Relaxed structures from a DFT study of these cases:
- bis(cyclopentadienyl)dihydridomolybdenum adsorbed on a full inhibitor layer of (dimethylamino)trimethylsilane (bound by SiMe3(NMe2) → SiC5H14N* + ½ H2; 2.0 per nm²) on bare Mo(110)
- the reaction MoCp2H2 → C10H11Mo* + H* (by C-H scission; MoCp2H2 = bis(cyclopentadienyl)dihydridomolybdenum) at a full inhibitor layer of (dimethylamino)trimethylsilane (bound by SiMe3(NMe2) → SiC5H14N* + ½ H2; 2.0 per nm²) on bare Mo(110)
- the reaction MoCp2H2 → MoH(C5H5)2* + H* (MoCp2H2 = bis(cyclopentadienyl)dihydridomolybdenum) at a full inhibitor layer of (dimethylamino)trimethylsilane (bound by SiMe3(NMe2) → SiC5H14N* + ½ H2; 2.0 per nm²) on bare Mo(110)
- bis(cyclopentadienyl)dihydridomolybdenum adsorbed on a full inhibitor layer of (dimethylamino)trimethylsilane (bound by SiMe3(NMe2) → SiC5H14N* + ½ H2; 2.0 per nm²), less one molecule per cell, on bare Mo(110)
- the reaction MoCp2H2 → MoH(C5H5)2* + H* (MoCp2H2 = bis(cyclopentadienyl)dihydridomolybdenum) at a full inhibitor layer of (dimethylamino)trimethylsilane (bound by SiMe3(NMe2) → SiC5H14N* + ½ H2; 2.0 per nm²), less one molecule per cell, on bare Mo(110)

They can include metastable forms and reference structures, such as a clean host or a free molecule. Learned potentials proposed many of the starting structures, and made any amorphous part.

A slab (C20H40Mo89N2Si2), relaxed in r2SCAN+rVV10 with the first 44 atoms held:
153
Lattice="12.9631 0 0 -6.1003 11.8623 0 0 0 25" pbc="T T F"
Mo 6.482 0 6
Mo 9.15 0.539 6
Mo 11.819 1.078 6
Mo 1.525 1.618 6
Mo 4.194 2.157 6
Mo 6.863 2.696 6
Mo 9.532 3.235 6
Mo -0.762 3.774 6
Mo 1.906 4.314 6
Mo 4.575 4.853 6
Mo 7.244 5.392 6
Mo -3.05 5.931 6
Mo -0.381 6.47 6
Mo 2.288 7.01 6
Mo 4.957 7.549 6
Mo 7.625 8.088 6
Mo -2.669 8.627 6
Mo 0 9.166 6
Mo 2.669 9.706 6
Mo 5.338 10.245 6
Mo -4.957 10.784 6
Mo -2.288 11.323 6
Mo 0 0 8.223
Mo 2.669 0.539 8.223
Mo 5.338 1.078 8.223
Mo 8.007 1.618 8.223
Mo 10.676 2.157 8.223
Mo 0.381 2.696 8.223
Mo 3.05 3.235 8.223
Mo 5.719 3.774 8.223
Mo 8.388 4.314 8.223
Mo -1.906 4.853 8.223
Mo 0.763 5.392 8.223
Mo 3.431 5.931 8.223
Mo 6.1 6.47 8.223
Mo 8.769 7.01 8.223
Mo -1.525 7.549 8.223
Mo 1.144 8.088 8.223
Mo 3.813 8.627 8.223
Mo 6.482 9.166 8.223
Mo -3.813 9.706 8.223
Mo -1.144 10.245 8.223
Mo 1.525 10.784 8.223
Mo 4.194 11.323 8.223
Mo 6.474 0.016 10.437
Mo 11.813 1.075 10.449
Mo -0.748 3.755 10.437
Mo 1.896 4.313 10.45
Mo 4.971 7.551 10.439
Mo 7.613 8.109 10.442
Mo 9.144 0.535 10.463
Mo 1.532 1.618 10.47
Mo 4.191 2.135 10.452
Mo 6.878 2.718 10.47
Mo 9.539 3.236 10.458
Mo 4.571 4.849 10.453
Mo 7.248 5.402 10.476
Mo 9.894 5.92 10.466
Mo -0.388 6.468 10.454
Mo 2.299 7.023 10.473
Mo -2.672 8.619 10.468
Mo -0.003 9.178 10.454
Mo 2.66 9.697 10.483
Mo 5.32 10.228 10.478
Mo -4.94 10.8 10.464
Mo -2.285 11.315 10.46
Mo -0.012 0.033 12.569
Mo 5.323 1.084 12.565
Mo 8.001 1.65 12.564
Mo 10.661 2.169 12.592
Mo 0.365 2.671 12.634
Mo 3.033 3.29 12.576
Mo 5.691 3.79 12.587
Mo -1.945 4.826 12.569
Mo 0.793 5.364 12.602
Mo 3.47 5.971 12.571
Mo 6.138 6.468 12.561
Mo 8.814 6.968 12.614
Mo -1.506 7.569 12.624
Mo 6.555 9.188 12.568
Mo -3.78 9.718 12.592
Mo -1.135 10.229 12.587
Mo 4.17 11.36 12.618
Mo 2.632 0.555 12.748
Mo 1.101 8.039 12.676
Mo 1.516 10.775 12.659
Mo 8.316 4.269 12.794
Mo 3.859 8.579 12.776
H 2.586 7.691 13.971
H 2.772 11.125 14.153
C -2.597 6.357 14.301
H 5.155 8.515 14.256
C 1.496 3.543 14.4
H 2.619 3.779 14.495
H -1.944 5.415 14.477
H -1.929 7.148 14.743
H 1.075 4.477 14.845
Mo 2.279 9.425 14.804
H 4.651 0.432 15.166
N 2.577 0.854 15.171
N 8.321 4.413 15.199
C 4.505 8.922 15.163
H -0.74 10.239 15.181
H 12.174 1.104 15.305
H 4.258 2.148 15.315
H 5.351 11.001 15.347
H 8.513 2.314 15.373
H 10.045 3.187 15.418
H 6.441 3.477 15.41
H 6.37 5.248 15.38
H 7.184 7.509 15.437
H -3.22 10.65 15.487
H -4.92 11.133 15.473
C 3.958 1.147 15.628
Si 1.443 2.192 15.693
C 6.942 4.394 15.743
Si 9.163 5.962 15.669
C 0.137 9.957 15.749
C 9.006 3.217 15.75
H -0.034 7.733 15.817
C 5.17 10.049 15.826
C -3.923 11.431 15.797
H 4.131 6.859 15.99
C -0.247 1.549 16.141
C 7.992 7.32 16.143
C 0.499 8.629 16.096
H 7.206 0.048 16.197
C 4.502 7.859 16.174
H 8.577 8.245 16.201
C 1.087 10.838 16.327
H -0.83 2.415 16.475
H 4.046 1.059 16.719
H 8.968 3.209 16.847
H 6.953 4.406 16.844
C 1.662 8.695 16.912
H -3.901 11.502 16.895
H -0.206 0.838 16.97
H -1.973 4.902 17.037
C 2.033 10.066 17.042
H 7.554 7.14 17.127
C 5.45 9.705 17.123
H 3.079 3.415 17.167
C -2.78 5.618 17.21
C 2.123 2.904 17.297
C 5.033 8.348 17.338
H 2.175 7.86 17.357
H -2.324 6.559 17.53
H 2.903 10.436 17.562
H 1.405 3.64 17.671
H 5.883 10.352 17.876
H 9.578 5.253 18.045
H 2.245 2.148 18.077
H 5.117 7.809 18.274

A slab (C20H40Mo89N2Si2), relaxed in r2SCAN+rVV10 with the first 44 atoms held:
153
Lattice="12.9631 0 0 -6.1003 11.8623 0 0 0 25" pbc="T T F"
Mo 6.482 0 6
Mo 9.15 0.539 6
Mo 11.819 1.078 6
Mo 1.525 1.618 6
Mo 4.194 2.157 6
Mo 6.863 2.696 6
Mo 9.532 3.235 6
Mo -0.762 3.774 6
Mo 1.906 4.314 6
Mo 4.575 4.853 6
Mo 7.244 5.392 6
Mo -3.05 5.931 6
Mo -0.381 6.47 6
Mo 2.288 7.01 6
Mo 4.957 7.549 6
Mo 7.625 8.088 6
Mo -2.669 8.627 6
Mo 0 9.166 6
Mo 2.669 9.706 6
Mo 5.338 10.245 6
Mo -4.957 10.784 6
Mo -2.288 11.323 6
Mo 0 0 8.223
Mo 2.669 0.539 8.223
Mo 5.338 1.078 8.223
Mo 8.007 1.618 8.223
Mo 10.676 2.157 8.223
Mo 0.381 2.696 8.223
Mo 3.05 3.235 8.223
Mo 5.719 3.774 8.223
Mo 8.388 4.314 8.223
Mo -1.906 4.853 8.223
Mo 0.763 5.392 8.223
Mo 3.431 5.931 8.223
Mo 6.1 6.47 8.223
Mo 8.769 7.01 8.223
Mo -1.525 7.549 8.223
Mo 1.144 8.088 8.223
Mo 3.813 8.627 8.223
Mo 6.482 9.166 8.223
Mo -3.813 9.706 8.223
Mo -1.144 10.245 8.223
Mo 1.525 10.784 8.223
Mo 4.194 11.323 8.223
Mo 6.462 0.028 10.404
Mo 9.149 0.546 10.437
Mo 11.827 1.086 10.435
Mo 1.536 1.616 10.449
Mo -0.756 3.774 10.409
Mo 4.581 4.844 10.443
Mo 7.593 8.095 10.421
Mo 5.324 10.229 10.446
Mo -2.291 11.308 10.441
Mo 4.166 2.13 10.484
Mo 6.877 2.709 10.456
Mo 9.546 3.24 10.462
Mo 1.908 4.325 10.482
Mo 7.247 5.397 10.471
Mo 9.896 5.921 10.461
Mo -0.367 6.492 10.509
Mo 2.289 7.026 10.516
Mo 4.938 7.511 10.465
Mo -2.688 8.6 10.471
Mo 0.003 9.183 10.474
Mo 2.654 9.7 10.474
Mo -4.937 10.795 10.478
Mo 8.033 1.612 12.537
Mo -1.139 10.259 12.534
Mo 5.368 1.073 12.563
Mo 10.694 2.172 12.596
Mo 0.376 2.638 12.56
Mo 3.088 3.227 12.615
Mo 5.728 3.757 12.578
Mo -1.914 4.867 12.572
Mo 0.765 5.429 12.648
Mo 6.117 6.458 12.581
Mo 8.805 6.936 12.617
Mo 6.477 9.135 12.562
Mo -3.852 9.66 12.571
Mo 1.52 10.81 12.595
Mo 4.249 11.382 12.566
Mo 6.818 11.807 12.581
Mo 3.447 5.873 12.741
Mo -1.539 7.585 12.665
Mo 3.843 8.611 12.747
Mo 2.684 0.503 12.802
Mo 8.322 4.241 12.764
Mo 1.127 8.108 12.872
H -0.599 8.753 13.802
C 1.898 2.132 14.309
C 3.393 10.282 14.34
C -2.772 6.348 14.361
H 0.861 2.579 14.502
H -2.152 5.39 14.536
H 3.958 6.277 14.544
H 3.801 11.327 14.545
H 2.611 2.957 14.597
C 1.934 10.059 14.606
H -2.117 7.119 14.832
Mo 2.228 6.625 14.928
C 4.146 9.188 14.951
H -2.887 9.402 15.008
H 1.368 10.901 15.033
H -4.579 9.959 15.124
H -1.087 10.942 15.126
N 8.322 4.239 15.169
H 0.28 4.293 15.162
H 6.568 6.975 15.196
N -3.127 11.486 15.185
H 6.596 11.547 15.181
H 6.233 4.64 15.29
H 5.158 9.368 15.298
H 4.721 0.8 15.413
H 8.926 2.224 15.351
H 6.688 2.934 15.418
H 10.256 3.381 15.422
C 1.862 8.824 15.429
C -3.561 10.122 15.496
Si 8.855 5.916 15.608
C -1.741 11.656 15.643
Si 1.878 0.915 15.715
C 9.224 3.206 15.734
C 6.972 3.951 15.707
C 0.872 4.922 15.814
C 3.216 8.411 15.778
C 7.366 7.004 15.943
C 0.166 0.246 16.022
H 2.864 3.899 16.03
H 7.693 8.044 16.006
H -0.515 1.079 16.223
H 1.056 8.807 16.152
C 2.199 4.701 16.282
H -0.578 6.554 16.278
C 0.391 6.108 16.434
H -3.543 9.917 16.579
H -1.655 11.481 16.726
H 9.168 3.196 16.831
H 6.96 4.025 16.805
H 3.513 8.176 16.794
H 6.942 6.728 16.915
H 7.023 11.451 16.897
C 2.537 5.751 17.164
H 3.484 2.036 17.302
H -2.36 5.236 17.301
C 9.687 5.829 17.298
C 1.417 6.604 17.263
C 2.495 1.578 17.357
H -3.011 6.845 17.609
H 1.803 2.327 17.748
H 3.487 5.88 17.659
H 1.382 7.52 17.834
H 2.546 0.762 18.085
H 9.017 5.426 18.063
